Relaxed structures: Ge0.875Sn0.125/Si0.625Ge0.28125Sn0.09375 on Ge0.9Sn0.1(001)

Each layer is strained to the substrate's lattice, and an alloy is one quasirandom cell.

Bulk Si0.625Ge0.28125Sn0.09375, strained in its (001) plane (9 Ge, 20 Si and 3 Sn atoms), relaxed in r2SCAN+rVV10:
32
Lattice="8.1162 0 0 0 8.1162 0 0 0 10.9551" pbc="T T T"
Si 4.056 4.099 0.694
Ge 4.061 8.071 0.687
Ge 0.001 0.006 0.897
Si 0.005 4.052 0.908
Si 6.038 0.012 2.113
Si 6.038 4.049 2.077
Si 2.081 4.081 2.099
Si 2.081 8.096 2.135
Si 2.167 2.038 3.366
Si 5.946 2.035 3.357
Si 2.052 6.079 3.465
Ge 6.068 6.084 3.459
Si 4.064 2.036 4.771
Sn 8.107 2.035 4.773
Si 0.027 6.081 4.807
Si 4.033 6.082 4.794
Si 4.079 4.062 6.078
Si 4.054 8.114 6.059
Si 8.093 4.176 6.218
Si 0.005 7.999 6.201
Ge 2.083 0.002 7.48
Ge 2.079 4.055 7.468
Si 6.033 4.108 7.46
Ge 6.033 8.064 7.472
Si 2.122 2.036 8.812
Ge 6.001 2.064 8.79
Si 5.945 6.051 8.841
Ge 2.16 6.079 8.873
Sn 0.026 2.057 10.281
Ge 4.035 2.059 10.27
Si 4.086 6.053 10.282
Sn 8.082 6.059 10.293

A superlattice of the two layers (55 Ge, 32 Si and 9 Sn atoms), relaxed in r2SCAN:
96
Lattice="8.1162 0 0 0 8.1162 0 0 0 33.7937" pbc="T T T"
Ge 4.067 4.057 0.716
Ge 4.06 8.112 0.724
Ge 8.109 4.196 0.756
Ge 0.003 7.971 0.766
Ge 2.03 4.098 2.114
Ge 6.089 4.094 2.169
Ge 2.032 8.068 2.155
Ge 6.09 8.072 2.167
Ge 1.94 2.048 3.448
Ge 6.184 2.024 3.526
Ge 2.067 6.055 3.606
Ge 6.056 6.083 3.647
Ge 0.049 2.044 4.985
Sn 4.019 2.042 4.988
Ge 0.024 6.066 4.992
Ge 4.04 6.059 5.093
Ge 0.104 8.106 6.364
Ge 0.025 4.064 6.451
Ge 3.941 8.052 6.495
Ge 4.045 4.105 6.581
Sn 6.12 0.057 7.879
Ge 6.13 4.02 7.895
Ge 1.997 4.084 7.971
Ge 1.983 8.084 7.957
Ge 1.945 2.025 9.339
Ge 6.186 2.124 9.413
Sn 6.091 6.014 9.539
Ge 2.008 6.086 9.452
Ge 0.028 2.049 10.883
Sn 4.045 2.046 10.892
Ge 0.106 6.078 10.98
Ge 3.941 6.075 11
Ge 0.022 0.007 12.33
Ge 0.048 4.058 12.352
Ge 4.038 8.055 12.443
Ge 4.012 4.123 12.466
Ge 6.126 4.088 13.767
Ge 1.99 8.113 13.823
Ge 6.126 8.087 13.783
Ge 1.989 4.062 13.85
Ge 6.173 2.037 15.147
Ge 1.942 2.028 15.206
Ge 6.125 6.079 15.241
Ge 1.99 6.088 15.259
Ge 4.06 6.063 16.623
Sn 4.069 2.05 16.681
Ge 8.106 2.057 16.67
Ge 8.112 6.067 16.711
Ge 8.113 0.012 18.093
Si 8.113 4.055 18.078
Si 4.057 4.181 18.113
Ge 4.057 7.996 18.122
Si 2.031 4.094 19.407
Si 6.082 4.078 19.391
Si 6.08 8.106 19.439
Si 2.032 8.087 19.46
Si 2.138 2.044 20.676
Si 5.973 2.041 20.656
Si 2.001 6.078 20.799
Ge 6.118 6.084 20.808
Si 4.065 2.04 22.061
Sn 8.103 2.038 22.12
Si 4.03 6.081 22.092
Si 0.031 6.08 22.189
Si 4.054 0 23.371
Si 4.078 4.062 23.394
Si 8.092 4.169 23.581
Si 0.005 8.007 23.56
Ge 2.091 0.007 24.822
Ge 2.087 4.051 24.813
Si 6.024 4.106 24.804
Ge 6.025 8.066 24.814
Ge 5.996 2.065 26.143
Si 2.128 2.036 26.165
Si 5.942 6.049 26.191
Ge 2.163 6.079 26.223
Sn 0.027 2.057 27.643
Ge 4.034 2.06 27.628
Si 4.087 6.051 27.641
Sn 8.082 6.057 27.656
Si 4.057 4.095 29.012
Ge 4.062 8.073 29.001
Ge 0.001 0.006 29.227
Si 0.006 4.05 29.239
Si 6.027 0.015 30.443
Si 6.029 4.042 30.409
Si 2.093 4.077 30.434
Si 2.094 8.094 30.462
Si 2.178 2.031 31.708
Si 5.939 2.032 31.709
Si 2.068 6.081 31.802
Ge 6.051 6.083 31.783
Si 4.06 2.028 33.141
Sn 8.115 2.026 33.102
Si 0.02 6.084 33.087
Si 4.041 6.083 33.164
